Relaxed surfaces of NaLiO2Ac2Te2 (P4/nmm)

Miller indices refer to the conventional cell with roughly a = 4.3 Å, c = 40.4 Å. A slab's termination, or an adsorbate's site, needn't be the most stable one. Unless it was free, the lattice is the bulk crystal's, which may come from another functional.

A (001) slab (8 Ac, 4 Li, 4 Na, 8 O and 8 Te atoms), relaxed in r2SCAN+rVV10:
32
Lattice="4.3296 0 0 0 4.3296 0 0 0 54.693" pbc="T T F"
Na 1.082 1.082 8.03
Te 3.247 3.247 8.8
Li 3.247 1.082 10.546
Li 1.082 3.247 10.546
Te 1.082 1.082 12.247
Ac 3.247 3.247 14.197
O 3.247 1.082 15.421
O 1.082 3.247 15.421
Ac 1.082 1.082 16.642
Te 3.247 3.247 18.746
Ac 1.082 1.082 20.851
O 3.247 1.082 22.072
O 1.082 3.247 22.072
Ac 3.247 3.247 23.296
Te 1.082 1.082 25.245
Na 3.247 1.082 27.346
Na 1.082 3.247 27.346
Te 3.247 3.247 29.448
Ac 1.082 1.082 31.397
O 3.247 1.082 32.621
O 1.082 3.247 32.621
Ac 3.247 3.247 33.842
Te 1.082 1.082 35.947
Ac 3.247 3.247 38.051
O 3.247 1.082 39.272
O 1.082 3.247 39.272
Ac 1.082 1.082 40.496
Te 3.247 3.247 42.446
Li 3.247 1.082 44.147
Li 1.082 3.247 44.147
Te 1.082 1.082 45.893
Na 3.247 3.247 46.663

A (001) slab (16 Ac, 8 Li, 8 Na, 16 O and 16 Te atoms), relaxed in r2SCAN+rVV10 with the first 34 atoms held:
64
Lattice="4.3296 0 0 0 4.3296 0 0 0 95.818" pbc="T T F"
Na 3.247 1.082 27.346
Na 1.082 3.247 27.346
Te 3.247 3.247 29.448
Ac 1.082 1.082 31.4
O 3.247 1.082 32.625
O 1.082 3.247 32.625
Ac 3.247 3.247 33.845
Te 1.082 1.082 35.951
Ac 3.247 3.247 38.058
O 3.247 1.082 39.278
O 1.082 3.247 39.278
Ac 1.082 1.082 40.502
Te 3.247 3.247 42.456
Li 3.247 1.082 44.163
Li 1.082 3.247 44.163
Te 1.082 1.082 45.882
Na 3.247 3.247 46.793
Na 1.082 1.082 49.025
Te 3.247 3.247 49.936
Li 3.247 1.082 51.655
Li 1.082 3.247 51.655
Te 1.082 1.082 53.362
Ac 3.247 3.247 55.316
O 3.247 1.082 56.54
O 1.082 3.247 56.54
Ac 1.082 1.082 57.76
Te 3.247 3.247 59.867
Ac 1.082 1.082 61.973
O 3.247 1.082 63.194
O 1.082 3.247 63.194
Ac 3.247 3.247 64.418
Te 1.082 1.082 66.37
Na 3.247 1.082 68.472
Na 1.082 3.247 68.472
Na 1.082 1.082 8.03
Te 3.247 3.247 8.8
Li 3.247 1.082 10.546
Li 1.082 3.247 10.546
Te 1.082 1.082 12.247
Ac 3.247 3.247 14.197
O 3.247 1.082 15.421
O 1.082 3.247 15.421
Ac 1.082 1.082 16.642
Te 3.247 3.247 18.746
Ac 1.082 1.082 20.851
O 3.247 1.082 22.072
O 1.082 3.247 22.072
Ac 3.247 3.247 23.296
Te 1.082 1.082 25.245
Te 3.247 3.247 70.573
Ac 1.082 1.082 72.522
O 3.247 1.082 73.746
O 1.082 3.247 73.746
Ac 3.247 3.247 74.967
Te 1.082 1.082 77.072
Ac 3.247 3.247 79.176
O 3.247 1.082 80.397
O 1.082 3.247 80.397
Ac 1.082 1.082 81.621
Te 3.247 3.247 83.571
Li 3.247 1.082 85.272
Li 1.082 3.247 85.272
Te 1.082 1.082 87.018
Na 3.247 3.247 87.788
